Relaxed structures: amorphous SiO2/HfO2 with an oxide layer of 75% Sc and 25% W

Each slab has the added oxide between SiO2 below and HfO2 above. Learned potentials melted, quenched and relaxed it. DFT then relaxed only its middle, for up to 12 steps.

A slab (Hf24O111Sc6Si24W2), relaxed in r2SCAN:
167
Lattice="10.5 0 0 0 10.5 0 0 0 29" pbc="T T F"
O 3.003 5.303 5.092
O 2.218 7.992 5.125
O 0.328 6.162 5.325
O 0.389 10.054 5.362
O 3.948 2.685 5.646
Si 1.937 6.441 5.63
O 3.007 0.001 5.655
O 8.006 0.011 5.783
Si 4.059 4.326 5.938
O 5.602 4.932 5.872
O 9.13 8.247 5.851
Si 1.809 9.397 5.888
O 8.254 5.712 6.09
Si 9.46 9.825 6.146
Si 9.542 6.713 6.203
Si 3.913 1.186 6.364
O 5.473 0.71 6.521
Si 6.841 5.403 6.87
Si 6.946 0.243 7.027
O 2.064 6.485 7.255
O 3.537 4.511 7.419
O 1.465 8.93 7.45
O 9.767 10.467 7.636
O 6.519 6.773 7.693
O 10.076 6.903 7.73
O 3.166 1.264 7.81
O 7.048 4.171 7.925
O 6.835 9.361 7.896
O 7.665 1.368 7.978
Si 1.074 7.456 8.091
Si 3.446 2.975 8.321
Si 9.141 1.09 8.652
Si 6.793 7.977 8.752
O 10.055 2.446 8.888
O 4.929 2.832 8.971
O 2.154 3.232 9.218
Si 6.236 3.803 9.272
O 8.319 7.918 9.51
O 0.754 7.587 9.657
Si 0.697 3.05 9.877
O 5.525 5.132 9.907
O 5.646 8.093 9.883
O 8.624 0.57 10.178
O 7.363 3.301 10.269
O 0.153 4.508 10.261
Si 9.742 7.813 10.352
O 0.937 2.152 11.203
O 10.172 9.101 11.281
O 9.556 6.577 11.376
Si 7.692 0.302 11.502
Si 5.169 5.405 11.458
O 3.61 5.9 11.489
Si 5.965 8.167 11.478
O 7.137 9.274 11.631
Si 10.225 5.149 11.684
O 6.458 1.352 11.808
O 6.173 6.622 11.953
O 1.945 7.93 12.107
Sc 7.566 3.363 12.165
O 5.493 4.072 12.338
Si 2.416 6.433 12.447
O 4.683 8.641 12.367
Si 0.826 9.093 12.45
O 9.248 4.241 12.54
O 1.172 5.335 12.491
O 1.569 0.069 12.592
Si 1.59 1.699 12.608
O 8.577 0.619 12.863
O 3.089 2.361 12.94
Sc 5.161 2.061 13.207
O 0.813 2.432 13.847
O 0.17 8.682 13.836
Si 4.536 9.027 13.919
O 4.761 0.141 13.988
O 2.936 6.151 13.954
O 6.957 2.852 14.077
Si 8.406 0.082 14.396
Sc 2.275 3.992 14.379
O 7.838 9.091 14.52
O 3.108 8.977 14.739
O 5.324 7.976 14.949
O 9.847 0.471 15.082
O 7.339 0.765 15.491
O 4.976 2.096 15.527
O 9.286 6.59 15.495
Hf 3.588 0.515 15.722
O 0.672 4.386 15.687
Sc 0.154 9.157 15.672
Sc 0.366 2.051 15.802
O 2.529 2.517 15.832
Hf 3.56 7.048 15.766
W 7.186 2.673 15.916
O 3.486 4.959 15.946
O 8.912 3.017 16.061
O 1.397 7.304 16.096
W 0.146 5.999 16.336
O 1.622 0.044 16.381
O 6.187 4.14 16.368
Hf 6.886 8.943 16.367
O 4.869 9.941 16.716
Hf 4.296 3.453 16.868
O 8.984 9.178 16.851
O 6.845 7.402 17.584
O 6.885 2.093 17.75
O 3.71 7.056 17.681
O 3.425 1.461 18.017
O 10.409 1.414 18.073
O 10.275 6.078 18.074
O 6.968 10.06 18.14
Hf 1.685 0.108 18.445
Hf 8.883 10.239 18.568
O 0.327 9.186 18.745
Sc 5.023 10.367 18.732
O 4.765 3.662 18.864
O 3.096 9.415 19.022
O 1.614 3.624 19.373
O 8.666 3.68 19.48
Hf 7.001 2.648 19.638
Hf 3.619 7.519 19.605
Hf 6.891 7.469 19.573
Hf 10.366 2.7 19.693
Hf 10.267 7.416 19.698
Hf 3.315 2.628 19.755
O 5.336 8.76 19.815
O 8.597 8.752 19.806
O 8.556 1.215 20.088
O 5.222 6.298 20.146
O 1.688 6.771 20.115
O 1.645 1.187 20.172
O 5.195 1.36 20.157
O 8.613 6.339 20.189
O 3.408 2.379 21.807
O 6.905 2.38 21.803
O 10.406 2.382 21.804
O 3.408 7.627 21.79
O 6.911 7.631 21.789
O 10.415 7.628 21.788
O 3.411 5.098 21.99
O 6.91 5.101 21.982
O 10.41 5.1 21.988
O 3.409 10.352 21.994
O 6.908 10.354 21.998
O 10.411 10.354 21.992
Hf 1.66 0.968 22.286
Hf 5.159 0.969 22.29
Hf 8.66 0.969 22.287
Hf 1.661 6.215 22.27
Hf 5.16 6.217 22.269
Hf 8.66 6.218 22.268
Hf 3.41 3.633 23.388
Hf 6.909 3.636 23.383
Hf 10.408 3.634 23.386
Hf 3.409 8.876 23.378
Hf 6.91 8.878 23.379
Hf 10.412 8.877 23.375
O 1.659 7.579 23.746
O 5.163 7.584 23.741
O 8.662 7.585 23.741
O 1.655 2.335 23.76
O 5.161 2.338 23.764
O 8.657 2.34 23.759
O 1.66 4.777 23.804
O 5.161 4.782 23.804
O 8.657 4.784 23.802
O 1.66 10.021 23.807
O 5.156 10.025 23.813
O 8.663 10.026 23.808

A slab (Hf24O111Sc6Si24W2), relaxed in r2SCAN:
167
Lattice="10.5 0 0 0 10.5 0 0 0 29" pbc="T T F"
O 2.867 2.865 5.234
O 5.545 3.432 5.201
O 0.218 3.483 5.196
O 0.972 0.906 5.333
O 7.656 1.917 5.27
O 0.403 8.743 5.39
O 8.999 10.304 5.389
O 10.279 6.094 5.507
O 8.203 4.44 5.606
Si 1.363 2.436 5.723
Si 7.058 3.302 5.818
O 2.228 7.192 5.919
Si 0.024 10.211 5.911
Si 9.795 4.607 5.957
Si 7.805 0.562 6.135
Si 4.264 2.882 6.08
Si 0.621 7.326 6.13
O 6.435 10.212 6.13
O 4.045 9.175 6.38
O 4.459 1.349 6.609
Si 3.308 7.849 6.928
Si 5.028 10.358 6.913
O 4.31 6.599 7.218
O 1.403 2.57 7.345
O 4.238 3.925 7.338
O 6.815 3.069 7.389
O 0.079 10.281 7.548
O 10.083 4.404 7.568
O 8.265 0.832 7.68
O 2.075 5.135 7.75
O 0.199 7.421 7.714
Si 3.682 5.298 7.972
Si 1.043 3.939 8.144
O 2.537 8.238 8.317
O 5.268 10.115 8.492
Si 9.358 0.05 8.601
Si 7.136 3.232 8.97
Si 1.133 7.704 9.046
O 6.814 4.77 9.431
O 6.032 2.276 9.618
O 4.013 5.449 9.555
O 8.566 2.872 9.688
O 1.206 3.416 9.655
O 0.275 8.839 9.854
O 1.381 6.462 10.005
O 6.656 8.712 10.038
Si 5.29 9.549 9.959
O 9.114 0.036 10.112
O 3.519 2.265 10.197
O 4.051 8.652 10.458
Si 5 1.911 10.763
Si 2.224 2.998 10.825
O 5.214 0.302 11.027
Si 6.818 5.159 10.999
Si 9.014 3.377 11.217
O 9.944 4.633 11.152
Si 3.822 5.478 11.153
O 7.567 6.535 11.243
Si 10.019 9.06 11.364
Si 7.133 8.082 11.469
O 2.688 4.388 11.59
O 5.336 5.131 11.704
O 7.539 3.929 11.833
Sc 0.706 5.991 11.85
O 1.566 2.05 11.917
O 8.431 8.903 11.873
O 3.357 6.771 12.034
Si 4.117 8.234 12.042
O 0.102 7.745 12.133
O 9.487 2.188 12.23
O 5.197 2.465 12.238
O 0.231 10.304 12.158
O 5.723 7.984 12.309
Si 0.309 1.321 12.66
O 3.497 9.369 12.987
Sc 4.992 0.56 13.4
Sc 6.284 3.669 13.714
O 0.064 5.105 13.744
O 6.306 9.895 13.962
O 0.765 1.161 14.22
O 5.65 2.08 14.607
O 7.929 4.588 14.57
Sc 2.145 9.941 14.599
O 1.469 8.232 15.046
O 5.071 4.571 15.127
W 9.601 4.995 15.207
O 4.08 0.074 15.262
O 5.589 7.299 15.383
O 9.355 6.731 15.714
Hf 5.693 9.325 15.728
O 9.859 3.219 15.834
O 2.59 2.875 15.96
Hf 0.839 1.906 16.277
Hf 4.668 2.518 16.306
O 0.797 5.391 16.367
W 4.934 5.939 16.36
O 1.686 0.097 16.517
O 3.237 6.316 16.536
O 7.298 9.967 16.542
Hf 0.676 7.415 16.571
O 6.58 2.847 16.899
Sc 2.245 4.422 17.419
O 4.323 4.226 17.609
O 4.631 8.862 17.584
O 9.618 1.245 17.769
O 4.356 1.256 17.849
O 9.877 8.617 17.781
O 5.898 6.153 17.903
O 9.016 4.654 17.954
Sc 2.988 10.046 17.981
Hf 8.108 2.877 18.065
O 1.272 2.627 18.196
O 1.845 8.12 18.172
Hf 8.305 9.914 18.19
O 7.266 1.031 18.968
O 1.568 5.279 19.018
O 7.2 8.6 19.153
Hf 5.34 8.36 19.415
Hf 0.3 1.407 19.494
Hf 5.447 1.55 19.538
O 6.715 3.487 19.474
Hf 5.229 4.788 19.465
Hf 10.256 4.989 19.487
Hf 0.441 8.578 19.524
O 1.624 10.377 19.473
O 9.587 3.055 20.007
O 4.202 3.156 20.046
O 4.462 6.636 20.036
O 9.785 6.84 20.011
O 4.502 10.175 19.961
O 9.599 10.171 19.976
O 0.273 1.436 21.661
O 5.521 1.435 21.659
O 0.274 4.936 21.662
O 5.524 4.937 21.661
O 0.274 8.435 21.66
O 5.524 8.435 21.662
O 2.995 1.434 21.855
O 8.245 1.433 21.855
O 2.994 4.932 21.856
O 8.246 4.932 21.857
O 2.996 8.431 21.857
O 8.245 8.433 21.856
Hf 4.109 3.182 22.144
Hf 9.36 3.182 22.145
Hf 4.11 6.682 22.146
Hf 9.359 6.684 22.145
Hf 4.108 10.183 22.144
Hf 9.359 10.183 22.143
Hf 1.523 1.431 23.244
Hf 6.772 1.431 23.245
Hf 1.523 4.931 23.247
Hf 6.774 4.931 23.246
Hf 1.524 8.43 23.246
Hf 6.773 8.431 23.245
O 0.227 3.185 23.619
O 5.478 3.185 23.616
O 0.227 6.686 23.621
O 5.476 6.685 23.62
O 0.227 10.185 23.618
O 5.477 10.186 23.617
O 2.669 3.181 23.67
O 7.919 3.181 23.669
O 2.668 6.679 23.669
O 7.918 6.681 23.668
O 2.669 10.181 23.667
O 7.919 10.181 23.667

A slab (Hf24O111Sc6Si24W2), relaxed in r2SCAN:
167
Lattice="10.5 0 0 0 10.5 0 0 0 29" pbc="T T F"
O 1.528 5.65 5.164
O 10.086 7.745 5.264
O 4.692 8.739 5.305
O 2.846 0.21 5.413
O 0.362 1.265 5.439
O 2.357 2.89 5.366
O 7.409 8.107 5.352
O 3.949 4.829 5.789
Si 0.961 7.053 5.846
O 2.122 8.178 5.784
O 8.904 10.155 5.833
Si 1.901 1.433 5.927
Si 2.369 4.428 5.919
Si 8.849 8.543 5.985
Si 3.306 9.261 6.012
O 8.444 2.309 6.065
O 6.804 4.389 6.078
Si 5.981 8.136 6.115
Si 9.491 1.085 6.285
Si 5.364 5.053 6.559
O 5.612 6.641 6.599
Si 8.04 3.655 6.888
O 9.398 4.539 7.14
O 1.598 4.3 7.375
O 0.579 6.617 7.363
O 6.166 9.104 7.423
O 1.927 1.31 7.56
O 8.875 8.168 7.559
O 3.611 9.394 7.611
O 9.86 1.13 7.872
Si 0.256 5.11 7.878
O 5.057 4.369 7.99
O 7.438 3.297 8.365
Si 4.966 9.235 8.502
Si 0.757 1.27 8.677
Si 6.056 3.719 9.078
Si 8.451 8.243 9.086
O 5.206 0.054 9.339
O 0.25 5.054 9.485
O 8.257 9.771 9.545
O 0.629 2.558 9.646
O 4.896 8 9.566
O 0.926 0.002 9.703
O 5.103 2.599 9.705
O 8.345 7.03 9.982
O 6.583 4.752 10.173
Si 5.342 1.204 10.456
Si 0.847 3.928 10.505
O 2.465 4.055 10.716
O 6.941 1.264 10.821
Si 8.007 0.079 10.94
O 3.466 6.402 11.13
Si 4.708 7.451 11.081
Si 0.511 0.112 11.269
O 9.451 0.708 11.401
O 4.326 0.961 11.649
Si 3.371 4.897 11.735
Si 6.267 5.114 11.688
O 5.993 6.71 11.728
O 1.228 1.379 12.026
O 0.202 4.149 11.99
O 4.856 4.353 12.038
O 4.395 8.639 12.136
O 7.499 9.562 12.057
O 0.717 9.353 12.209
O 7.38 4.598 12.711
Sc 2.93 0.77 12.956
O 2.676 4.851 13.232
Sc 10.175 1.735 13.441
Si 4.687 8.718 13.724
Si 7.63 9.797 13.673
Hf 0.593 5.097 13.819
O 3.51 2.392 13.945
O 8.167 0.817 14.024
O 8.703 8.76 14.218
Sc 0.107 8.982 14.207
O 6.101 9.436 14.171
Si 7.75 4.816 14.277
O 0.929 7.097 14.302
O 3.646 9.891 14.25
O 9.278 5.242 14.393
O 0.788 0.532 14.532
O 0.605 3.15 14.583
O 4.479 7.459 14.692
W 3.275 3.862 14.933
O 6.854 5.943 14.922
O 7.658 3.29 14.953
O 4.812 4.534 15.363
O 2.014 5.119 15.629
O 6.086 1.02 16.029
W 7.666 1.86 16.134
Sc 4.521 9.934 16.14
Sc 0.856 1.879 16.235
Sc 1.533 7.32 16.214
O 9.397 1.178 16.332
Hf 5.554 6.476 16.273
O 0.049 8.754 16.348
O 2.891 2.87 16.465
O 2.829 8.844 16.726
O 5.691 8.521 16.887
O 7.63 2.882 17.561
O 4.032 5.769 17.676
O 6.918 6.134 17.662
O 0.675 3.193 17.828
O 1.112 6.089 17.799
O 0.968 0.556 17.9
Hf 9.657 9.797 17.882
O 7.763 0.388 17.952
Hf 2.287 4.381 17.962
O 4.324 0.1 18.117
O 8.229 8.452 18.645
Hf 6.403 9.429 18.555
Hf 2.396 9.578 18.558
O 0.527 8.685 18.958
O 2.773 2.846 19.277
Hf 7.622 6.583 19.419
Hf 0.626 1.899 19.549
Hf 7.777 1.859 19.542
O 5.946 2.699 19.548
O 2.879 7.936 19.546
Hf 4.353 1.615 19.622
Hf 4.367 6.503 19.577
Hf 0.863 6.847 19.614
O 5.862 7.896 19.66
O 9.629 0.364 19.828
O 9.439 2.889 19.831
O 2.479 5.416 19.948
O 9.542 5.986 19.921
O 6.095 0.226 20.083
O 2.525 0.376 20.104
O 6.026 5.431 20.11
O 0.786 1.459 21.689
O 4.287 1.458 21.691
O 7.789 1.46 21.691
O 0.789 6.707 21.689
O 4.287 6.708 21.686
O 7.787 6.71 21.689
O 0.791 4.182 21.885
O 4.289 4.181 21.886
O 7.789 4.183 21.884
O 0.793 9.433 21.887
O 4.29 9.431 21.887
O 7.789 9.433 21.886
Hf 2.542 0.046 22.177
Hf 6.04 0.047 22.176
Hf 9.541 0.046 22.174
Hf 2.54 5.296 22.173
Hf 6.039 5.297 22.172
Hf 9.54 5.296 22.171
Hf 0.79 2.71 23.274
Hf 4.29 2.711 23.276
Hf 7.79 2.711 23.274
Hf 0.791 7.96 23.273
Hf 4.289 7.959 23.273
Hf 7.788 7.96 23.273
O 2.538 1.418 23.646
O 6.039 1.418 23.646
O 9.54 1.414 23.646
O 2.542 6.668 23.643
O 6.038 6.667 23.643
O 9.538 6.664 23.643
O 2.54 3.859 23.703
O 6.04 3.858 23.7
O 9.54 3.856 23.697
O 2.54 9.108 23.705
O 6.039 9.108 23.701
O 9.54 9.104 23.697

A slab (Hf24O111Sc6Si24W2), relaxed in r2SCAN:
167
Lattice="10.5 0 0 0 10.5 0 0 0 29" pbc="T T F"
O 2.196 9.582 5.14
O 3.457 1.497 5.279
O 4.907 9.695 5.298
O 2.229 6.995 5.425
O 3.56 4.339 5.522
O 10.252 8.343 5.655
Si 3.481 10.419 5.71
Si 1.383 8.343 5.859
O 7.583 8.795 5.91
Si 3.714 2.834 6.209
Si 2.72 5.62 6.189
O 10.402 2.577 6.42
Si 6.082 9.27 6.375
O 9.355 0.16 6.495
O 1.267 4.969 6.509
Si 9.071 9.065 6.566
O 5.261 2.635 6.729
O 6.335 0.138 7.19
Si 0.986 3.529 7.183
O 5.471 8.047 7.239
Si 9.438 1.567 7.276
O 2.467 2.821 7.306
O 7.912 2.169 7.429
O 3.667 6.087 7.435
O 3.37 10.364 7.35
Si 6.341 1.71 7.545
O 1.453 8.596 7.465
Si 4.519 7.212 8.247
O 9.073 8.654 8.155
Si 2.511 9.425 8.368
O 0.241 3.894 8.557
O 10.253 1.353 8.67
O 9.43 6.233 8.895
O 3.45 8.221 8.959
O 6.039 1.66 9.129
Si 9.482 7.799 9.45
O 1.734 10.331 9.402
O 5.086 6.392 9.528
Si 10.235 2.753 9.607
O 8.754 3.453 9.772
Si 8.763 5.082 9.92
O 4.87 3.729 9.988
O 7.197 5.312 10.15
O 0.392 8.203 10.162
Si 5.232 2.188 10.378
Si 5.611 5.151 10.397
O 8.348 8.126 10.611
Si 1.077 9.602 10.713
O 4.244 1.05 10.911
O 0.457 2.893 11.025
O 7.739 0.162 11.318
O 9.625 5.368 11.306
O 0.018 0.027 11.438
O 2.453 9.415 11.572
O 6.35 2.482 11.696
O 2.174 5.063 11.698
Si 7.929 9.102 11.818
O 5.431 5.038 12.028
Si 3.322 0.225 12.059
W 0.608 4.929 12.347
Si 7.448 1.333 12.398
O 6.527 8.709 12.534
O 2.334 1.319 12.625
Sc 0.433 1.554 12.631
O 8.747 2.083 12.92
Si 5.775 3.717 12.904
O 9.014 9.032 13.083
O 4.318 10.036 13.119
O 4.563 2.894 13.527
O 6.6 0.653 13.589
O 0.309 3.576 13.592
O 0.468 6.214 13.57
Si 5.786 9.682 13.643
O 7.015 3.906 13.842
O 0.199 0.565 14.503
Hf 8.892 3.623 14.479
W 9.601 9.555 14.755
Si 4.107 2.575 15.103
O 0.911 8.91 15.245
O 5.881 9.279 15.167
O 3.013 1.399 15.277
O 8.403 0.039 15.536
O 3.394 3.985 15.474
O 8.664 5.41 15.521
Sc 0.463 6.885 15.597
O 5.917 5.813 15.84
O 5.462 2.239 15.947
O 9.228 8.108 15.855
O 9.084 2.634 16
O 2.361 6.754 15.97
Hf 1.688 0.247 16.148
Sc 6.463 0.454 16.288
Hf 3.953 5.69 16.285
Si 7.377 5.62 16.498
O 2.845 9.876 17.436
O 0.883 1.504 17.514
O 7.376 4.402 17.643
O 7.523 6.883 17.573
O 0.328 6.846 17.675
O 5.248 10.147 17.657
O 7.341 1.679 17.839
O 4.144 7.227 17.838
O 0.323 9.444 17.812
O 3.869 4.559 17.944
O 7.632 9.432 17.907
O 3.898 1.948 18.04
Sc 9.224 2.829 17.997
O 0.495 4.085 17.954
Sc 2.115 8.093 18.073
Hf 9.26 8.182 18.178
Hf 5.879 8.293 18.177
Sc 5.683 2.833 18.26
Hf 2.206 2.927 18.375
Hf 3.971 0.289 19.274
Hf 0.534 0.217 19.41
Hf 7.47 0.366 19.426
O 9.332 1.359 19.395
Hf 0.433 5.494 19.386
Hf 7.496 5.47 19.498
O 2.188 6.627 19.503
Hf 4.039 5.763 19.557
O 5.869 6.74 19.616
O 9.179 6.677 19.587
O 2.149 1.444 19.744
O 5.704 1.398 19.747
O 9.117 4.124 19.808
O 2.246 9.343 19.837
O 2.215 4.169 19.943
O 5.75 4.198 19.854
O 5.693 9.313 19.893
O 9.265 9.353 19.886
O 0.47 0.017 21.527
O 3.967 0.016 21.526
O 7.469 0.016 21.528
O 0.47 5.268 21.544
O 3.969 5.267 21.546
O 7.472 5.269 21.545
O 0.472 2.745 21.735
O 3.974 2.743 21.735
O 7.473 2.745 21.736
O 0.47 7.99 21.727
O 3.971 7.991 21.729
O 7.471 7.99 21.728
Hf 2.223 3.859 22.031
Hf 5.722 3.859 22.032
Hf 9.222 3.861 22.031
Hf 2.221 9.108 22.011
Hf 5.722 9.107 22.011
Hf 9.222 9.106 22.011
Hf 0.472 1.27 23.114
Hf 3.972 1.269 23.114
Hf 7.473 1.27 23.115
Hf 0.471 6.526 23.124
Hf 3.971 6.528 23.125
Hf 7.471 6.527 23.125
O 2.219 5.235 23.5
O 5.721 5.235 23.499
O 9.22 5.235 23.5
O 2.22 7.676 23.544
O 5.721 7.677 23.546
O 9.221 7.676 23.546
O 2.222 10.482 23.479
O 5.72 10.482 23.478
O 9.224 10.48 23.479
O 2.223 2.421 23.551
O 5.724 2.42 23.553
O 9.222 2.419 23.553

A slab (Hf24O111Sc6Si24W2), relaxed in r2SCAN:
167
Lattice="10.5 0 0 0 10.5 0 0 0 29" pbc="T T F"
O 2.8 1.732 5.043
O 3.78 4.45 5.136
O 2.109 9.531 5.276
O 5.702 6.305 5.391
O 2.849 6.98 5.468
Si 3.501 2.99 5.825
Si 4.111 5.93 5.787
O 8.087 7.658 5.862
Si 2.239 0.499 5.974
Si 1.842 8.138 6.117
O 0.204 7.961 6.174
O 4.866 2.257 6.316
O 8.111 5.045 6.264
Si 7.133 6.383 6.264
O 0.777 1.049 6.401
O 9.102 10.183 6.379
Si 9.228 8.556 6.631
O 8.94 2.442 6.689
Si 9.775 1.052 6.988
O 2.535 3.349 7.09
O 3.264 0.193 7.255
Si 8.142 3.76 7.289
O 4.159 5.885 7.411
O 6.579 3.515 7.567
O 2.259 8.384 7.686
Si 5.511 2.351 7.79
O 6.653 6.576 7.806
O 4.837 8.443 7.82
Si 3.508 9.333 8.149
O 8.918 8.432 8.222
Si 5.133 6.892 8.254
O 6.283 1.079 8.436
O 9.939 0.973 8.608
Si 2.794 3.078 8.659
O 8.663 4.085 8.8
O 4.367 2.756 8.859
O 1.821 1.949 9.188
O 2.592 4.476 9.415
O 4.534 6.485 9.707
Si 8.363 8.76 9.698
Si 0.521 1.236 9.821
O 3.384 9.497 9.756
Si 6.944 0.988 9.906
O 8.055 10.327 9.964
O 6.946 8.084 10.226
Si 8.119 3.879 10.302
O 7.591 2.373 10.408
Si 3.419 5.464 10.38
O 1.087 10.404 10.536
O 9.517 8.238 10.711
O 5.674 0.751 10.802
O 6.951 4.938 10.75
O 10.392 2.192 10.93
Si 2.494 9.813 11.118
O 2.276 6.183 11.201
O 4.363 4.544 11.405
O 9.205 4.158 11.5
Si 6.453 8.034 11.796
Si 5.767 5.166 11.868
O 3.439 0.365 11.97
O 5.548 6.752 12.1
Si 5.049 0.304 12.195
Si 9.436 8.063 12.313
O 2.185 8.723 12.251
Si 10.093 2.907 12.393
O 5.639 9.281 12.364
O 7.843 7.727 12.646
Sc 1.389 5.668 12.796
O 10.095 6.671 12.833
O 0.969 3.629 13.014
O 9.925 9.399 13.042
Sc 8.427 5.354 13.207
O 9.999 1.434 13.254
O 6.418 4.682 13.283
O 5.492 1.257 13.375
O 9.175 3.615 13.8
O 2.644 6.546 14.003
Sc 2.671 8.517 14.185
W 10.181 0.033 14.549
Sc 4.887 2.466 14.751
O 1.346 1.331 14.962
O 4.155 4.307 14.997
O 4.389 9.056 15.041
Hf 0.203 3.162 15.138
O 8.11 5.862 15.083
O 0.999 9.399 15.181
Sc 6.167 5.144 15.343
O 0.752 5.193 15.404
O 8.86 9.706 15.388
O 9.528 1.489 15.762
O 6.475 3.133 15.814
Hf 2.981 5.701 15.829
O 4.905 6.55 15.895
O 3.818 1.486 15.983
Si 2.28 1.472 16.332
O 2.628 7.724 16.349
Hf 9.584 5.889 16.524
O 6.699 8.567 16.48
O 1.683 2.974 16.725
O 9.293 3.745 16.666
W 4.948 8.416 16.676
Hf 7.91 2.231 16.784
O 9.999 7.782 17.021
O 2.022 0.293 17.434
Hf 1.281 8.796 17.448
Hf 8.4 9.23 17.533
O 7.447 0.517 17.726
O 4.431 9.813 17.694
O 3.095 5.313 17.859
O 7.901 5.642 17.852
O 0.216 5.201 18.144
O 10.183 10.057 18.188
O 5.011 7.351 18.32
O 7.699 2.87 18.705
Hf 1.915 3.869 18.72
O 3.189 2.338 18.926
Hf 9.199 4.228 18.976
O 2.281 8.141 18.983
O 7.701 8.287 19.058
Hf 3.483 0.447 19.204
O 0.15 2.708 19.173
Hf 6.948 6.545 19.48
Hf 3.448 6.554 19.547
Hf 10.491 0.811 19.72
Sc 6.973 1.278 19.81
O 5.237 0.425 20.114
O 1.766 0.143 20.191
O 8.656 0.415 20.243
O 2.023 5.233 20.162
O 5.218 5.718 20.182
O 8.521 5.503 20.254
O 3.462 3.849 21.842
O 6.962 3.848 21.844
O 10.461 3.85 21.846
O 3.462 9.098 21.843
O 6.961 9.099 21.843
O 10.461 9.1 21.842
O 3.462 1.125 22.038
O 6.962 1.126 22.04
O 10.462 1.127 22.04
O 3.462 6.376 22.04
O 6.963 6.375 22.04
O 10.463 6.378 22.036
Hf 1.711 0.013 22.325
Hf 5.212 0.013 22.327
Hf 8.711 0.014 22.327
Hf 1.711 5.264 22.328
Hf 5.212 5.263 22.328
Hf 8.713 5.263 22.327
Hf 3.462 2.599 23.426
Hf 6.962 2.6 23.428
Hf 10.462 2.599 23.428
Hf 3.462 7.849 23.427
Hf 6.964 7.848 23.427
Hf 10.463 7.848 23.426
O 1.715 3.894 23.8
O 5.208 3.894 23.801
O 8.709 3.895 23.802
O 1.71 9.144 23.798
O 5.211 9.143 23.8
O 8.711 9.144 23.8
O 1.711 1.453 23.85
O 5.212 1.453 23.852
O 8.712 1.455 23.852
O 1.711 6.703 23.852
O 5.213 6.703 23.852
O 8.715 6.703 23.852
